Relaxed structures from a DFT study of these cases:
- Al on In's site with added H near the interface of amorphous HfO2 on amorphous In2O3
- Al on In's site near the interface of amorphous HfO2 on amorphous In2O3

They can include metastable forms and reference structures, such as a clean host or a free molecule. Learned potentials proposed many of the starting structures, and made any amorphous part.

A periodic cell (AlHHf40In51O158, charge +1), relaxed in r2SCAN:
251
Lattice="11 0 0 0 11 0 0 0 26.2338" pbc="T T T"
O 10.885 9.497 0.026
Hf 7.729 8.138 0.213
Hf 5.633 5.447 0.312
O 9.533 7.157 0.281
O 5.836 9.475 0.285
O 10.984 4.571 0.425
In 1.827 5.669 0.512
O 3.924 6.401 0.513
O 1.056 0.834 0.606
In 9.837 0.245 0.662
O 7.723 0.901 0.774
O 2.711 3.663 1.008
O 2.773 9.657 1.142
In 4.298 8.261 1.346
In 5.718 0.344 1.415
In 0.749 2.913 1.457
O 3.77 1.262 1.615
O 6.509 7.158 1.6
O 8.682 9.357 1.668
In 10.748 8.308 1.892
O 9.902 1.987 1.956
In 7.916 2.865 2.043
O 5.594 4.598 2.11
O 1.522 7.186 2.057
In 2.107 0.142 2.47
O 6.084 2.021 2.676
In 4.184 3.075 2.693
O 0.995 4.69 2.934
O 0.206 10.151 3.107
O 8.208 4.706 3.179
O 1.344 1.922 3.35
O 5.649 10.188 3.288
In 6.334 6.061 3.44
O 4.311 7.459 3.369
In 7.553 9.265 3.362
In 10.169 5.344 3.643
In 2.366 6.396 3.762
O 10.068 7.444 3.761
In 10.272 1.455 4.018
O 8.234 1.99 4.093
O 3.483 4.516 4.17
O 7.191 7.628 4.472
O 2.696 10.54 4.532
In 6.323 0.966 4.598
O 4.277 2.028 4.665
In 1.591 3.546 4.702
In 4.262 9.047 4.816
O 10.399 3.463 4.857
O 7.954 10.479 4.985
In 0.802 9.571 5.06
O 2.253 8.008 5.235
In 8.126 3.753 5.26
O 6.325 5.106 5.374
O 1.278 5.54 5.568
In 8.954 7.528 5.641
O 10.803 0.534 5.811
In 4.766 3.746 5.823
O 9.224 5.495 5.793
In 3.152 0.887 6.146
O 6.662 2.494 6.198
O 5.128 10.771 6.192
O 1.639 2.477 6.546
O 10.37 8.889 6.497
O 4.632 7.971 6.617
In 9.066 10.622 6.705
In 10.809 4.669 6.934
In 2.594 6.711 6.949
O 4.154 5.23 7.229
In 5.992 6.361 7.16
O 7.584 7.898 7.184
O 4.168 2.352 7.448
Al 0.392 1.464 7.552
O 9.987 2.837 7.635
O 1.801 10.992 7.623
In 5.985 1.376 7.824
In 5.743 9.365 7.868
O 1.551 4.999 8.133
O 7.448 10.806 8.082
O 10.258 0.198 8.396
O 10.016 6.257 8.431
O 1.654 7.681 8.523
In 2.901 3.542 8.563
O 7.294 5.152 8.569
In 0.406 9.326 8.594
O 4.69 10.97 8.991
H 9.925 5.493 9.082
In 8.187 7.228 9.097
O 5.915 7.66 9.096
O 1.386 2.107 9.282
In 8.719 3.35 9.317
In 2.643 0.367 9.616
O 6.657 2.365 9.551
O 9.567 8.86 9.639
In 0.97 6.047 9.796
O 10.383 4.441 10.05
In 8.653 10.807 9.981
O 4.037 4.185 10.148
In 6.041 4.466 10.132
O 1.384 9.956 10.444
O 9.336 1.775 10.674
In 5.585 0.797 10.842
O 6.67 9.984 10.803
In 0.316 2.851 11.056
O 7.909 7.316 11.176
O 3.513 7.39 11.218
In 5.636 8.004 11.159
O 3.607 1.181 11.307
O 7.81 4.232 11.281
O 0.462 7.149 11.443
O 1.679 4.723 11.489
O 5.733 5.898 11.685
In 9.689 8.256 11.793
In 1.989 8.601 11.91
In 3.681 5.391 11.973
O 9.038 10.268 12.035
In 8.262 2.589 12.447
O 6.729 1.172 12.482
O 0.959 1.583 12.721
In 7.655 5.85 12.718
O 10.232 3.662 12.852
In 0.204 5.494 12.933
In 3.034 2.236 13.042
O 4.461 3.695 13.112
O 5.823 8.665 13.171
In 7.194 10.242 13.21
O 0.211 9.04 13.277
In 10.469 10.977 13.344
O 9.489 6.78 13.381
O 3.141 9.092 13.557
O 9.269 1.568 14.016
O 3.975 6.094 14.147
O 7.205 3.489 14.173
O 1.604 3.939 14.193
O 3.658 1.019 14.6
Hf 0.129 2.655 14.593
O 6.704 6.027 14.562
O 8.764 9.321 14.647
O 0.78 6.44 14.717
Hf 4.533 8.102 14.726
Hf 5.402 4.324 14.809
In 2.253 10.444 14.842
O 6.899 0.359 15.136
O 0.505 0.554 15.13
Hf 10.445 8.032 15.121
Hf 2.429 5.518 15.512
Hf 7.944 2.209 15.619
O 9.693 3.644 15.639
O 1.206 8.833 15.711
O 6.205 8.444 15.819
O 3.592 3.871 15.921
O 3.875 9.759 16.084
Hf 4.935 0.633 16.195
O 9.233 6.54 16.248
O 5.905 2.613 16.259
O 3.347 7.192 16.325
Hf 7.16 6.841 16.436
Hf 8.083 10.071 16.471
O 9.142 0.831 16.591
O 0.901 2.461 16.593
O 5.711 5.367 16.703
O 10.042 9.355 16.882
Hf 9.408 4.748 17.28
Hf 0.094 0.786 17.402
O 1.737 5.072 17.361
Hf 2.273 8.531 17.384
O 8.051 3.242 17.468
O 6.261 10.73 17.476
O 3.667 1.184 17.624
Hf 2.574 3.141 17.645
O 7.835 8.375 17.756
O 1.522 10.429 17.859
Hf 6.252 3.997 18.003
O 0.665 7.496 18.129
O 7.662 5.626 18.239
O 4.404 3.465 18.549
O 10.612 4.46 18.789
Hf 9.919 8.628 18.805
O 8.494 10.379 18.822
O 1.498 1.686 18.948
O 10.082 1.565 19.046
Hf 6.581 9.681 19.12
O 3.168 9.054 19.197
Hf 2.926 0.164 19.366
Hf 1.21 5.836 19.367
O 5.844 7.846 19.369
O 2.132 3.903 19.636
O 3.152 6.277 19.569
O 9.071 7.194 19.902
O 4.967 10.723 19.905
Hf 0.24 2.934 20.137
O 6.149 4.466 20.081
Hf 7.157 6.402 20.206
O 10.514 9.899 20.246
Hf 8.949 0.596 20.436
Hf 4.097 3.678 20.52
Hf 4.035 7.679 20.502
O 7.213 1.796 20.602
O 0.523 7.415 20.653
O 3.682 1.709 20.772
O 7.189 10.242 21.064
O 0.288 4.908 21.19
O 1.94 10.757 21.212
O 8.435 5.136 21.297
O 9.586 2.486 21.356
Hf 5.621 0.78 21.524
O 5.488 6.646 21.497
Hf 0.86 9.097 21.723
Hf 7.46 3.487 21.839
Hf 9.914 6.529 21.838
O 1.096 2.463 21.997
O 3.199 4.716 21.989
O 7.81 7.594 21.996
O 2.805 8.073 22.045
O 5.378 2.855 22.15
O 9.335 0.117 22.385
O 10.028 8.521 22.641
O 4.271 10.936 22.743
Hf 2.47 1.057 22.828
Hf 8.055 9.553 22.887
Hf 1.326 4.44 23.02
O 6.469 4.779 23.208
O 0.676 6.46 23.207
Hf 10.236 1.78 23.3
Hf 6.482 6.803 23.365
O 6.803 0.318 23.549
O 8.215 2.781 23.536
Hf 4.451 4.384 23.615
O 6.167 8.833 23.647
O 0.818 0.598 23.843
O 3.001 2.811 23.821
O 1.175 9.041 23.82
O 9.247 6.275 23.902
O 10.766 3.649 24.014
O 4.562 6.427 23.954
Hf 2.638 7.308 23.998
O 2.501 5.22 24.522
Hf 5.04 10.306 24.543
Hf 10.487 7.869 24.682
O 8.599 9.009 24.802
O 3.143 0.415 24.882
O 3.543 8.896 24.945
O 9.365 1.128 25.051
Hf 7.434 1.76 25.109
In 9.409 4.738 25.326
O 6.915 6.559 25.397
O 4.987 3.856 25.507
O 5.487 1.12 25.607
O 1.295 7.381 25.608
Hf 1.788 10.073 25.568
In 3.538 2.23 25.884
O 7.817 3.634 26.216

A periodic cell (AlHHf40In51O158, charge +1), relaxed in r2SCAN:
251
Lattice="11 0 0 0 11 0 0 0 26.2338" pbc="T T T"
O 7.796 3.689 0.022
O 10.879 9.512 0.01
Hf 7.721 8.111 0.224
O 9.553 7.142 0.252
O 5.821 9.412 0.328
O 0.022 4.576 0.444
Hf 5.759 5.382 0.37
In 1.879 5.652 0.465
O 4.021 6.33 0.473
O 1.054 0.872 0.599
In 9.835 0.258 0.67
O 7.735 0.912 0.778
O 2.735 3.666 1.025
O 2.722 9.716 1.1
In 4.138 8.234 1.238
In 5.743 0.317 1.439
In 0.769 2.941 1.499
O 3.801 1.263 1.626
O 6.721 6.986 1.61
O 8.696 9.36 1.641
In 10.794 8.298 1.851
O 9.919 1.989 1.971
O 1.623 7.222 1.978
In 7.949 2.869 2.126
O 5.622 4.551 2.176
In 2.118 0.174 2.466
O 6.131 1.987 2.699
In 4.202 3.051 2.739
O 1.047 4.762 2.986
O 0.223 10.181 3.087
O 8.298 4.695 3.177
O 4.328 7.484 3.248
In 7.589 9.236 3.341
O 5.71 10.201 3.324
O 1.405 1.964 3.367
In 6.538 5.948 3.474
In 10.203 5.37 3.722
In 2.438 6.368 3.689
O 10.115 7.51 3.743
In 10.329 1.449 4.017
O 8.29 1.978 4.187
O 3.502 4.498 4.229
O 7.176 7.632 4.488
O 2.733 10.514 4.504
In 6.4 0.954 4.617
O 4.339 2.01 4.671
In 4.314 9.016 4.723
O 10.442 3.448 4.805
In 1.576 3.582 4.794
In 0.833 9.504 5.001
O 8.031 10.404 4.995
O 2.29 7.964 5.136
O 6.451 5.05 5.438
In 8.326 3.651 5.56
In 8.953 7.612 5.628
O 1.286 5.531 5.678
O 10.896 0.511 5.806
In 4.845 3.728 5.838
O 9.31 5.603 5.76
In 3.243 0.85 6.101
O 6.667 2.436 6.235
O 5.185 10.75 6.201
O 4.681 7.943 6.518
O 10.414 8.906 6.504
O 1.674 2.424 6.586
In 9.114 10.668 6.706
In 2.693 6.701 6.864
In 6.027 6.363 7.145
In 10.777 4.946 7.156
O 4.202 5.21 7.237
O 7.614 7.884 7.236
O 4.177 2.331 7.443
O 9.463 3.245 7.407
Al 0.639 1.215 7.494
O 1.928 10.892 7.593
In 5.977 1.345 7.846
In 5.765 9.349 7.822
O 7.491 10.822 8.091
O 1.592 5.01 8.28
O 10.334 0.238 8.359
O 1.854 7.793 8.396
In 2.872 3.474 8.549
O 7.241 5.205 8.613
O 10.243 6.368 8.639
In 0.375 9.216 8.571
O 4.71 10.947 9.013
In 8.353 7.13 9.068
O 5.794 7.686 9.068
O 1.369 2.012 9.252
In 8.532 3.386 9.272
In 2.664 0.268 9.631
O 6.55 2.409 9.571
H 10.28 5.221 9.567
O 9.548 8.921 9.636
In 1.487 6.296 9.877
In 8.659 10.843 9.98
O 10.22 4.324 10.053
In 5.941 4.547 10.14
O 3.964 4.161 10.173
O 1.375 9.866 10.418
O 9.267 1.813 10.625
O 6.672 10.041 10.835
In 5.561 0.85 10.856
In 0.298 2.803 11.03
O 3.14 7.159 11.085
O 7.875 7.308 11.123
In 5.746 8.053 11.093
O 3.569 1.141 11.322
O 7.68 4.271 11.328
O 0.358 7.113 11.416
O 1.6 4.646 11.483
O 5.618 5.994 11.685
In 9.639 8.264 11.774
In 3.616 5.312 12.04
In 1.89 8.576 11.979
O 9.019 10.281 12.034
In 8.239 2.625 12.442
O 6.695 1.218 12.506
O 0.916 1.558 12.729
In 7.561 5.888 12.733
O 10.197 3.641 12.833
In 0.123 5.489 12.869
In 2.984 2.21 13.046
O 4.451 3.646 13.13
O 5.8 8.658 13.123
In 7.15 10.275 13.189
O 0.176 9.011 13.288
O 9.407 6.794 13.375
O 3.145 9.039 13.538
In 10.346 10.908 13.48
O 9.225 1.581 14.021
O 3.905 6.07 14.126
O 7.196 3.529 14.212
O 1.593 3.911 14.185
O 3.634 0.99 14.596
Hf 0.112 2.641 14.575
O 6.571 6.077 14.56
O 8.786 9.387 14.615
O 0.719 6.401 14.685
Hf 4.548 8.059 14.716
Hf 5.368 4.302 14.835
In 2.241 10.412 14.823
O 6.873 0.349 15.135
O 0.497 0.54 15.147
Hf 10.414 7.999 15.122
Hf 2.377 5.501 15.498
Hf 7.922 2.201 15.623
O 9.682 3.627 15.644
O 1.188 8.806 15.69
O 6.232 8.467 15.782
O 3.564 3.87 15.927
O 3.866 9.727 16.064
Hf 4.915 0.614 16.194
O 9.17 6.512 16.221
O 5.878 2.596 16.263
O 3.336 7.17 16.305
Hf 7.128 6.837 16.463
Hf 8.058 10.055 16.471
O 9.131 0.81 16.585
O 0.893 2.458 16.586
O 5.695 5.344 16.722
O 9.999 9.283 16.861
Hf 9.383 4.729 17.278
Hf 0.085 0.8 17.407
O 1.703 5.064 17.352
Hf 2.263 8.519 17.367
O 8.034 3.222 17.475
O 6.243 10.726 17.481
O 3.643 1.164 17.62
Hf 2.557 3.139 17.651
O 7.799 8.364 17.757
O 1.486 10.414 17.853
Hf 6.239 3.976 18.022
O 0.65 7.483 18.1
O 7.647 5.611 18.248
O 4.39 3.44 18.555
O 10.59 4.456 18.785
Hf 9.92 8.622 18.815
O 8.491 10.369 18.814
O 1.483 1.684 18.948
O 10.063 1.576 19.045
Hf 6.572 9.679 19.128
O 3.156 9.063 19.169
O 5.823 7.846 19.342
Hf 2.913 0.161 19.368
Hf 1.19 5.834 19.355
O 3.124 6.297 19.536
O 2.119 3.905 19.632
O 9.039 7.211 19.9
O 4.955 10.712 19.921
Hf 0.223 2.938 20.142
O 6.128 4.46 20.087
Hf 7.137 6.402 20.21
O 10.506 9.916 20.24
Hf 8.941 0.595 20.439
Hf 4.089 3.665 20.53
Hf 4.016 7.689 20.476
O 7.203 1.799 20.604
O 0.486 7.43 20.612
O 3.666 1.701 20.783
O 7.192 10.245 21.064
O 0.273 4.911 21.181
O 1.922 10.767 21.212
O 8.425 5.134 21.283
O 9.575 2.487 21.363
Hf 5.622 0.775 21.541
O 5.468 6.664 21.465
Hf 0.844 9.103 21.709
Hf 7.446 3.492 21.848
Hf 9.899 6.53 21.834
O 1.085 2.471 21.999
O 3.19 4.713 21.98
O 7.793 7.588 22.005
O 2.782 8.099 22.011
O 5.368 2.848 22.157
O 9.333 0.124 22.392
O 10.015 8.523 22.623
O 4.26 10.93 22.748
Hf 2.471 1.074 22.827
Hf 8.054 9.557 22.898
Hf 1.318 4.446 23.012
O 6.442 4.804 23.182
O 0.7 6.481 23.158
Hf 10.223 1.799 23.313
Hf 6.428 6.83 23.353
O 6.79 0.339 23.548
O 8.201 2.798 23.547
Hf 4.435 4.401 23.628
O 6.153 8.858 23.638
O 2.993 2.825 23.823
O 1.163 9.065 23.802
O 0.82 0.621 23.863
O 9.288 6.267 23.898
O 4.509 6.46 23.875
O 10.761 3.668 24.02
Hf 2.612 7.33 23.966
O 2.496 5.227 24.516
Hf 5.034 10.316 24.55
Hf 10.481 7.878 24.67
O 8.597 9.001 24.795
O 3.155 0.446 24.872
O 3.521 8.907 24.959
O 9.354 1.154 25.059
Hf 7.423 1.793 25.137
In 9.431 4.774 25.374
O 6.887 6.574 25.358
O 5.026 3.841 25.496
Hf 1.752 10.142 25.531
O 5.5 1.093 25.633
O 1.284 7.365 25.58
In 3.559 2.242 25.901

A periodic cell (AlHHf40In51O158, charge +1), relaxed in r2SCAN:
251
Lattice="11 0 0 0 11 0 0 0 26.2338" pbc="T T T"
O 7.801 3.673 0.013
O 10.877 9.501 0.011
Hf 7.723 8.112 0.219
O 9.547 7.135 0.256
O 5.823 9.414 0.315
O 0.019 4.564 0.42
Hf 5.733 5.39 0.353
In 1.867 5.651 0.478
O 4.001 6.337 0.495
O 1.052 0.85 0.6
In 9.836 0.248 0.67
O 7.734 0.905 0.776
O 2.733 3.651 1.019
O 2.734 9.677 1.107
In 4.192 8.231 1.281
In 5.744 0.308 1.429
In 0.76 2.923 1.477
O 3.797 1.244 1.617
O 6.67 7.02 1.612
O 8.691 9.352 1.644
In 10.78 8.292 1.86
O 9.915 1.981 1.98
O 1.581 7.187 2.015
In 7.944 2.862 2.107
O 5.641 4.54 2.153
In 2.117 0.145 2.462
O 6.129 1.976 2.699
In 4.212 3.043 2.706
O 1.017 4.702 2.954
O 0.222 10.15 3.084
O 8.289 4.678 3.184
O 4.306 7.471 3.292
In 7.588 9.218 3.346
O 5.707 10.179 3.304
O 1.377 1.926 3.355
In 6.519 5.948 3.461
In 10.2 5.355 3.706
In 2.406 6.365 3.728
O 10.089 7.493 3.749
In 10.32 1.456 4.036
O 8.29 1.989 4.181
O 3.511 4.492 4.184
O 7.164 7.615 4.491
O 2.725 10.491 4.495
In 6.39 0.928 4.598
O 4.298 2 4.645
In 1.621 3.539 4.734
In 4.299 8.996 4.767
O 10.472 3.45 4.898
In 0.818 9.494 5.008
O 8.035 10.416 4.983
O 2.273 7.965 5.206
O 6.411 5.043 5.427
In 8.249 3.656 5.53
O 1.298 5.521 5.583
In 8.944 7.583 5.644
O 9.284 5.574 5.732
O 10.891 0.481 5.805
In 4.809 3.709 5.817
In 3.247 0.824 6.086
O 6.616 2.416 6.192
O 5.176 10.709 6.165
O 10.402 8.879 6.52
O 1.666 2.389 6.552
O 4.631 7.926 6.59
In 9.11 10.643 6.711
In 2.616 6.674 6.928
In 10.775 4.723 6.971
In 5.987 6.341 7.14
O 4.158 5.182 7.224
O 7.562 7.92 7.192
O 4.171 2.302 7.434
O 9.351 3.19 7.388
Al 0.661 1.172 7.486
O 1.937 10.839 7.577
In 5.997 1.359 7.847
In 5.765 9.346 7.819
O 1.533 4.937 8.124
O 7.494 10.821 8.098
O 10.346 0.216 8.36
In 2.888 3.479 8.535
O 9.985 6.297 8.497
O 1.663 7.606 8.516
O 7.206 5.224 8.609
In 0.388 9.221 8.595
O 4.728 10.937 8.982
H 9.903 5.514 9.115
In 8.132 7.253 9.117
O 5.883 7.701 9.111
O 1.4 1.99 9.22
In 8.61 3.424 9.319
In 2.691 0.273 9.611
O 6.57 2.399 9.576
O 9.538 8.888 9.635
In 0.998 5.988 9.809
O 10.431 4.326 9.925
In 8.661 10.827 9.99
O 3.964 4.182 10.149
In 5.963 4.494 10.146
O 1.389 9.893 10.403
O 9.277 1.796 10.622
In 5.588 0.826 10.838
O 6.651 10.004 10.857
In 0.286 2.774 11.026
O 7.874 7.34 11.196
O 3.465 7.374 11.217
In 5.581 8.018 11.161
O 3.604 1.138 11.292
O 7.781 4.268 11.266
O 0.415 7.122 11.424
O 1.645 4.709 11.504
O 5.687 5.91 11.703
In 9.666 8.258 11.795
In 1.942 8.576 11.923
In 3.635 5.388 11.996
O 9.024 10.278 12.035
In 8.248 2.616 12.434
O 6.704 1.217 12.494
O 0.976 1.621 12.728
In 7.611 5.873 12.732
O 10.201 3.655 12.815
In 0.176 5.483 12.944
In 3.027 2.213 13.004
O 4.429 3.689 13.113
O 5.797 8.656 13.173
In 7.132 10.26 13.163
O 0.191 9.005 13.28
O 9.459 6.777 13.393
O 3.126 9.072 13.551
In 10.277 10.851 13.572
O 9.239 1.595 14.014
O 7.187 3.514 14.172
O 1.546 3.999 14.211
O 3.947 6.093 14.153
O 3.646 1.018 14.586
Hf 0.122 2.653 14.56
O 6.654 6.047 14.573
O 8.792 9.396 14.615
O 0.758 6.453 14.728
Hf 4.523 8.103 14.736
Hf 5.373 4.327 14.813
In 2.24 10.447 14.809
O 6.877 0.356 15.128
O 0.497 0.56 15.139
Hf 10.436 8 15.14
Hf 2.407 5.522 15.519
Hf 7.923 2.216 15.611
O 9.679 3.64 15.629
O 1.185 8.854 15.704
O 6.223 8.467 15.804
O 3.567 3.872 15.918
O 3.861 9.762 16.071
Hf 4.916 0.636 16.19
O 9.193 6.531 16.242
O 5.883 2.615 16.251
O 3.333 7.202 16.329
Hf 7.131 6.84 16.457
Hf 8.05 10.07 16.476
O 9.129 0.823 16.573
O 0.894 2.469 16.579
O 5.684 5.362 16.714
O 10 9.314 16.866
Hf 9.389 4.737 17.272
Hf 0.082 0.813 17.406
O 1.72 5.076 17.365
Hf 2.251 8.545 17.377
O 8.033 3.234 17.463
O 6.242 10.739 17.479
O 3.644 1.18 17.619
Hf 2.557 3.147 17.648
O 7.808 8.375 17.764
O 1.482 10.435 17.87
Hf 6.236 3.991 18.008
O 0.645 7.498 18.107
O 7.646 5.618 18.241
O 4.389 3.454 18.551
O 10.595 4.462 18.781
Hf 9.905 8.63 18.807
O 8.482 10.387 18.809
O 1.481 1.699 18.945
O 10.061 1.582 19.043
Hf 6.567 9.688 19.126
O 3.155 9.072 19.179
Hf 2.912 0.173 19.369
Hf 1.194 5.842 19.359
O 5.826 7.853 19.35
O 2.12 3.912 19.637
O 3.129 6.296 19.552
O 9.047 7.204 19.898
O 4.954 10.725 19.916
Hf 0.224 2.946 20.142
O 6.13 4.466 20.081
Hf 7.139 6.405 20.204
O 10.494 9.913 20.243
Hf 8.94 0.599 20.437
Hf 4.087 3.676 20.526
Hf 4.018 7.694 20.483
O 7.202 1.801 20.604
O 0.496 7.428 20.627
O 3.665 1.71 20.78
O 7.188 10.246 21.062
O 0.273 4.913 21.183
O 1.919 10.77 21.209
O 8.423 5.137 21.284
O 9.575 2.489 21.361
Hf 5.619 0.782 21.537
O 5.47 6.661 21.471
Hf 0.843 9.106 21.711
Hf 7.447 3.493 21.844
Hf 9.899 6.532 21.833
O 1.085 2.472 21.998
O 3.189 4.716 21.985
O 7.795 7.591 21.999
O 2.785 8.097 22.02
O 5.368 2.854 22.154
O 9.329 0.124 22.39
O 10.016 8.523 22.628
O 4.26 10.933 22.744
Hf 2.466 1.07 22.826
Hf 8.052 9.556 22.893
Hf 1.316 4.445 23.015
O 6.447 4.797 23.189
O 0.69 6.474 23.177
Hf 10.224 1.793 23.308
Hf 6.44 6.822 23.351
O 6.791 0.334 23.546
O 8.201 2.793 23.544
Hf 4.437 4.396 23.624
O 6.155 8.851 23.636
O 2.994 2.819 23.823
O 1.162 9.055 23.805
O 0.815 0.612 23.853
O 9.271 6.268 23.895
O 4.521 6.451 23.893
O 10.756 3.663 24.013
Hf 2.617 7.322 23.971
O 2.496 5.223 24.52
Hf 5.031 10.31 24.543
Hf 10.482 7.871 24.671
O 8.594 8.998 24.795
O 3.147 0.432 24.874
O 3.526 8.902 24.945
O 9.357 1.149 25.059
Hf 7.426 1.782 25.128
In 9.422 4.763 25.358
O 6.892 6.567 25.365
O 5.017 3.84 25.498
Hf 1.762 10.111 25.54
O 5.497 1.091 25.627
O 1.291 7.372 25.592
In 3.556 2.229 25.892

A periodic cell (AlHHf40In51O158, charge +1), relaxed in r2SCAN:
251
Lattice="11 0 0 0 11 0 0 0 26.2338" pbc="T T T"
O 7.771 3.693 0.014
O 10.877 9.518 0.008
Hf 7.711 8.117 0.216
O 9.541 7.158 0.258
O 5.802 9.416 0.325
O 10.978 4.574 0.436
Hf 5.736 5.395 0.364
In 1.845 5.658 0.505
O 3.995 6.339 0.475
In 9.798 0.245 0.649
O 1.038 0.869 0.587
O 7.702 0.933 0.771
O 2.699 3.662 1.019
O 2.725 9.733 1.083
In 4.117 8.237 1.247
In 5.725 0.314 1.437
In 0.731 2.906 1.43
O 3.788 1.271 1.618
O 6.71 7.002 1.613
O 8.693 9.399 1.613
In 10.794 8.33 1.851
O 9.896 1.963 1.959
O 1.638 7.284 2
In 7.921 2.847 2.1
O 5.572 4.565 2.166
In 2.119 0.17 2.46
O 6.099 1.989 2.715
In 4.18 3.06 2.73
O 1.007 4.837 2.907
O 0.246 10.18 3.132
O 8.208 4.667 3.17
O 1.38 1.967 3.336
O 4.329 7.464 3.264
In 7.626 9.204 3.329
O 5.748 10.189 3.316
In 6.457 5.976 3.474
In 10.119 5.378 3.618
In 2.399 6.422 3.729
O 9.991 7.508 3.662
In 10.31 1.418 4.009
O 8.277 1.949 4.17
O 3.461 4.527 4.221
O 7.111 7.65 4.508
O 2.804 10.48 4.463
In 6.423 0.926 4.596
In 1.516 3.639 4.643
O 4.259 2.042 4.671
O 10.402 3.461 4.707
In 4.39 8.968 4.755
O 8.117 10.376 4.973
In 0.913 9.55 5.06
O 2.328 7.961 5.238
O 6.388 5.064 5.428
In 8.254 3.665 5.481
O 1.242 5.539 5.639
In 8.945 7.627 5.613
O 9.246 5.609 5.659
O 10.925 0.503 5.81
In 4.778 3.746 5.852
In 3.362 0.774 6.074
O 6.593 2.451 6.174
O 5.276 10.746 6.162
O 1.449 2.492 6.546
O 10.46 8.877 6.487
O 4.711 7.964 6.594
In 9.146 10.627 6.719
In 2.666 6.611 6.944
H 1.534 3.289 7.119
In 10.659 4.955 7.081
In 6.051 6.367 7.154
O 7.639 7.935 7.223
O 9.367 3.263 7.321
O 4.239 5.207 7.308
O 2.021 10.882 7.449
Al 0.662 1.095 7.519
O 4.094 2.325 7.456
In 6.002 1.383 7.823
In 5.867 9.333 7.852
O 1.606 4.736 8.096
O 7.528 10.852 8.096
O 10.392 0.122 8.37
O 10.192 6.547 8.411
O 7.3 5.21 8.597
O 1.793 7.505 8.569
In 0.303 8.937 8.592
In 3.013 3.442 8.843
O 4.758 10.922 8.934
In 8.282 7.149 9.121
O 5.959 7.654 9.117
O 1.449 1.911 9.19
In 8.672 3.447 9.279
In 2.709 0.159 9.544
O 6.59 2.423 9.546
In 0.836 5.887 9.745
O 9.519 8.887 9.699
O 10.505 4.22 9.861
In 8.68 10.818 10.003
In 6.085 4.551 10.18
O 4.127 4.132 10.329
O 1.399 9.791 10.31
O 9.284 1.781 10.602
In 5.607 0.843 10.792
O 6.657 10.013 10.839
In 0.303 2.724 11.031
O 3.608 1.157 11.188
O 7.921 7.299 11.207
In 5.664 7.999 11.166
O 7.877 4.279 11.268
O 3.558 7.387 11.258
O 0.43 7.089 11.411
O 1.698 4.687 11.463
O 5.749 5.902 11.767
In 9.685 8.25 11.832
In 1.965 8.533 11.884
In 3.67 5.415 12.035
O 9.009 10.277 12.069
In 8.271 2.603 12.417
O 6.689 1.241 12.472
O 1.035 1.632 12.726
O 10.231 3.65 12.808
In 7.673 5.851 12.776
In 3.082 2.189 12.948
In 0.235 5.471 12.938
O 4.429 3.692 13.157
O 5.819 8.667 13.184
In 7.114 10.288 13.155
O 0.208 9.004 13.274
O 9.505 6.763 13.426
O 3.125 9.066 13.531
In 10.237 10.809 13.646
O 9.255 1.599 14.006
O 7.208 3.518 14.157
O 1.544 4.034 14.224
O 3.983 6.1 14.178
Hf 0.147 2.657 14.548
O 3.671 1.005 14.551
O 6.703 6.034 14.609
O 8.805 9.37 14.641
O 0.798 6.475 14.725
Hf 4.528 8.12 14.733
Hf 5.392 4.328 14.828
In 2.242 10.448 14.771
O 6.89 0.357 15.117
O 0.511 0.567 15.136
Hf 10.455 7.98 15.157
Hf 2.426 5.53 15.533
Hf 7.936 2.224 15.601
O 9.693 3.637 15.626
O 1.187 8.877 15.706
O 6.219 8.464 15.821
O 3.574 3.874 15.933
O 3.859 9.775 16.056
Hf 4.915 0.642 16.18
O 5.893 2.622 16.239
O 9.212 6.538 16.265
O 3.339 7.22 16.335
Hf 7.134 6.843 16.474
Hf 8.057 10.073 16.485
O 9.137 0.827 16.563
O 0.905 2.47 16.577
O 5.681 5.367 16.734
O 10.015 9.342 16.887
Hf 9.398 4.734 17.268
Hf 0.087 0.815 17.405
O 1.723 5.083 17.37
Hf 2.255 8.562 17.374
O 8.035 3.238 17.457
O 6.241 10.746 17.469
O 3.641 1.183 17.607
Hf 2.562 3.151 17.648
O 7.821 8.384 17.773
O 1.485 10.444 17.886
Hf 6.241 3.991 18.017
O 0.651 7.507 18.101
O 7.653 5.617 18.25
O 4.397 3.441 18.56
O 10.599 4.467 18.781
Hf 9.912 8.638 18.814
O 8.474 10.404 18.811
O 1.483 1.708 18.949
O 10.063 1.589 19.041
Hf 6.562 9.704 19.126
O 3.165 9.083 19.178
Hf 2.912 0.183 19.37
Hf 1.196 5.85 19.355
O 5.826 7.866 19.352
O 2.123 3.92 19.639
O 3.13 6.303 19.555
O 9.046 7.213 19.904
O 4.956 10.751 19.911
Hf 0.225 2.954 20.139
O 6.128 4.476 20.086
Hf 7.138 6.417 20.203
O 10.487 9.927 20.25
Hf 8.937 0.611 20.436
Hf 4.085 3.685 20.529
Hf 4.014 7.704 20.486
O 7.199 1.815 20.606
O 0.491 7.444 20.618
O 3.653 1.72 20.796
O 7.182 10.258 21.065
O 0.271 4.923 21.182
O 1.915 10.776 21.209
O 8.419 5.147 21.288
O 9.573 2.498 21.361
Hf 5.618 0.793 21.542
O 5.465 6.67 21.467
Hf 0.838 9.114 21.713
Hf 7.439 3.508 21.845
Hf 9.896 6.54 21.829
O 1.078 2.48 22
O 3.183 4.727 21.985
O 7.787 7.603 22.001
O 2.777 8.105 22.022
O 5.364 2.863 22.159
O 9.322 0.135 22.393
O 10.009 8.53 22.626
O 4.255 10.934 22.741
Hf 2.469 1.084 22.818
Hf 8.05 9.563 22.892
Hf 1.313 4.453 23.015
O 6.437 4.812 23.191
O 0.686 6.484 23.169
Hf 10.219 1.803 23.305
Hf 6.426 6.837 23.347
O 6.781 0.354 23.544
O 8.2 2.819 23.548
Hf 4.426 4.413 23.628
O 6.151 8.867 23.64
O 2.986 2.834 23.821
O 1.151 9.059 23.81
O 0.812 0.619 23.853
O 9.267 6.275 23.895
O 4.505 6.468 23.883
O 10.757 3.668 24.021
Hf 2.602 7.327 23.977
O 2.488 5.231 24.522
Hf 5.021 10.318 24.547
Hf 10.471 7.875 24.674
O 8.591 9.012 24.794
O 3.145 0.456 24.861
O 3.508 8.914 24.953
O 9.336 1.16 25.053
Hf 7.403 1.797 25.118
In 9.399 4.761 25.343
O 6.876 6.584 25.359
O 5.011 3.85 25.499
Hf 1.744 10.153 25.516
O 5.482 1.098 25.628
O 1.269 7.355 25.595
In 3.553 2.25 25.892
